Relaxed surfaces of WTiO4 (Cmmm)

Miller indices refer to the conventional cell with roughly a = 6.5 Å, b = 6.8 Å, c = 5.8 Å. A slab's termination, or an adsorbate's site, needn't be the most stable one. Unless it was free, the lattice is the bulk crystal's, which may come from another functional.

A (010) slab (32 O, 8 Ti and 8 W atoms), relaxed in r2SCAN+rVV10 with the first 20 atoms held:
48
Lattice="5.7269 0 0 0 6.5791 0 0 0 28.0153" pbc="T T F"
Ti 0 0 12.298
Ti 2.863 0 12.298
O 1.414 1.337 12.298
O 4.313 1.337 12.298
W 1.569 3.29 12.298
W 4.158 3.29 12.298
O 1.414 5.242 12.298
O 4.313 5.242 12.298
O 0 3.29 13.636
O 2.863 3.29 13.807
O 2.863 0 14.208
O 0 0 14.38
W 1.569 0 15.717
W 4.158 0 15.717
O 1.414 1.952 15.717
O 4.313 1.952 15.717
Ti 0 3.29 15.717
Ti 2.863 3.29 15.717
O 1.414 4.627 15.717
O 4.313 4.627 15.717
O 2.863 0 7.338
O 0 0 7.623
W 1.551 0 8.787
W 4.176 0 8.787
O 1.419 1.987 8.775
O 4.308 1.987 8.775
O 1.419 4.592 8.775
O 4.308 4.592 8.775
Ti 2.863 3.29 8.935
Ti 0 3.29 9.123
O 0 0 10.176
O 2.863 0 10.314
O 2.863 3.29 10.752
O 0 3.29 10.962
O 0 0 17.053
O 2.863 0 17.264
O 2.863 3.29 17.701
O 0 3.29 17.84
Ti 0 0 18.892
Ti 2.863 0 19.08
O 1.419 1.302 19.24
O 4.308 1.302 19.24
W 1.551 3.29 19.228
W 4.176 3.29 19.228
O 1.419 5.277 19.24
O 4.308 5.277 19.24
O 0 3.29 20.393
O 2.863 3.29 20.677

A (130) slab (48 O, 12 Ti and 12 W atoms), relaxed in r2SCAN+rVV10 with the first 29 atoms held:
72
Lattice="5.7269 0 0 0 10.4441 0 0 0 28.4493" pbc="T T F"
O 2.863 7.961 11.766
O 0 8.017 11.928
Ti 0 1.119 12.115
Ti 2.863 1.119 12.115
O 0 4.665 12.302
O 2.863 4.722 12.464
O 1.414 10.3 12.553
O 4.313 10.3 12.553
W 1.569 8.455 13.192
W 4.158 8.455 13.192
O 1.414 6.61 13.831
O 4.313 6.61 13.831
O 2.863 1.744 13.92
O 0 1.801 14.082
Ti 0 5.347 14.269
Ti 2.863 5.347 14.269
O 0 8.893 14.456
O 2.863 8.949 14.618
O 1.414 4.083 14.707
O 4.313 4.083 14.707
W 1.569 2.238 15.346
W 4.158 2.238 15.346
O 1.414 0.394 15.985
O 4.313 0.394 15.985
O 2.863 5.972 16.073
O 0 6.028 16.236
Ti 0 9.574 16.423
Ti 2.863 9.574 16.423
O 0 2.676 16.609
O 1.382 4.074 7.172
O 4.345 4.074 7.172
O 2.863 9.613 7.635
O 0 10.036 7.678
Ti 2.863 3.222 7.772
Ti 0 3.218 7.992
O 1.458 1.776 8.144
O 4.269 1.776 8.144
W 1.54 10.435 8.786
W 4.187 10.435 8.786
O 2.863 3.786 9.518
O 1.448 8.488 9.467
O 4.279 8.488 9.467
O 0 3.806 9.737
O 0 0.324 10.126
Ti 2.863 7.234 10.075
O 2.863 0.33 10.241
O 1.338 6.081 10.247
O 4.389 6.081 10.247
Ti 0 7.496 10.176
W 1.6 4.24 11.028
W 4.127 4.24 11.028
O 1.437 2.377 11.601
O 4.29 2.377 11.601
O 2.863 2.729 16.847
O 1.454 8.311 16.811
O 4.273 8.311 16.811
W 1.554 6.5 17.534
W 4.172 6.5 17.534
O 1.364 4.667 18.275
O 4.363 4.667 18.275
Ti 0 3.29 18.359
O 0 10.124 18.354
O 2.863 10.244 18.363
Ti 2.863 3.472 18.502
O 0 6.93 18.631
O 2.863 7.11 18.859
O 1.463 2.285 19.355
O 4.264 2.285 19.355
W 1.398 0.423 19.586
W 4.329 0.423 19.586
O 2.863 0.096 20.842
O 0 10.397 20.846

A (100) slab (32 O, 8 Ti and 8 W atoms), relaxed in r2SCAN+rVV10 with the first 20 atoms held:
48
Lattice="5.7269 0 0 0 6.8379 0 0 0 27.8982" pbc="T T F"
Ti 0 0 12.612
Ti 2.863 0 12.612
O 2.863 1.91 12.612
O 0 2.082 12.612
W 1.569 3.419 12.612
W 4.158 3.419 12.612
O 0 4.756 12.612
O 2.863 4.928 12.612
O 1.414 0 13.949
O 4.313 0 13.949
O 1.414 3.419 14.564
O 4.313 3.419 14.564
W 1.569 0 15.901
W 4.158 0 15.901
O 0 1.337 15.901
O 2.863 1.509 15.901
Ti 0 3.419 15.901
Ti 2.863 3.419 15.901
O 2.863 5.329 15.901
O 0 5.501 15.901
O 1.759 0 7.356
O 1.403 3.419 8.105
O 4.3 3.419 8.1
W 1.589 0 9.037
O 5.684 1.263 9.158
Ti 2.846 3.419 9.178
Ti 5.706 3.419 9.2
O 5.684 5.575 9.158
O 2.925 1.474 9.371
O 2.925 5.364 9.371
W 4.202 0 9.476
O 1.434 3.419 10.701
O 4.3 3.419 10.708
O 1.424 0 11.295
O 4.303 0 11.264
O 1.433 3.419 17.291
O 4.267 3.419 17.325
O 4.396 0 17.838
O 1.348 0 17.852
W 1.552 3.419 19.147
Ti 3.019 0 19.157
Ti 5.721 0 19.25
W 4.091 3.419 19.19
O 2.758 1.874 19.317
O 2.758 4.964 19.317
O 5.717 2.112 19.444
O 5.717 4.725 19.444
O 4.311 0 20.444

A (112) slab (40 O, 10 Ti and 10 W atoms), relaxed in r2SCAN+rVV10 with the first 20 atoms held:
60
Lattice="4.7445 0 0 0.366 11.0772 0 0 0 26.0366" pbc="T T F"
O 0.964 0.794 11.313
O 1.536 3.585 11.28
O 1.271 6.434 11.252
O 1.719 9.142 11.31
O 3.391 1.935 12.276
O 3.84 4.643 12.334
O 3.574 7.492 12.306
O 4.147 10.283 12.272
W 4.927 6.208 12.901
Ti 2.464 3.509 13.018
Ti 2.647 9.048 13.018
W 4.744 0.811 13.136
O 1.088 2.376 13.703
O 1.719 10.604 13.731
O 1.536 5.084 13.761
O 1.147 7.813 13.764
O 3.964 6.225 14.723
O 3.574 8.954 14.727
O 3.657 0.585 14.785
O 3.391 3.434 14.757
O 4.047 9.96 7.148
O 3.725 4.406 7.401
O 4.069 1.725 7.518
O 4.108 7.278 7.577
Ti 2.941 6.052 8.114
Ti 2.931 0.259 8.195
W 4.8 3.201 8.333
W 0.335 8.9 8.322
O 1.746 7.598 8.685
O 1.663 10.395 8.728
O 1.618 2.067 8.758
O 1.185 4.727 8.802
O 3.555 5.926 9.838
O 3.957 3.201 9.923
O 4.047 8.659 9.91
O 3.434 0.532 9.978
W 0.406 10.263 10.413
Ti 2.292 1.943 10.616
Ti 2.609 7.561 10.568
W 0.211 4.904 10.766
W 4.716 2.115 15.271
Ti 2.635 5.076 15.421
Ti 2.684 10.536 15.469
W 4.888 7.833 15.623
O 0.97 3.818 16.114
O 1.493 6.487 16.058
O 1.247 9.438 16.127
O 1.373 1.093 16.199
O 3.743 2.292 17.234
O 3.31 4.952 17.279
O 3.631 7.701 17.309
O 3.548 10.498 17.351
W 0.128 3.818 17.704
W 4.958 9.197 17.715
Ti 1.996 6.76 17.841
Ti 1.987 0.967 17.923
O 0.858 5.294 18.518
O 1.186 10.818 18.459
O 1.202 2.613 18.635
O 1.246 8.136 18.888
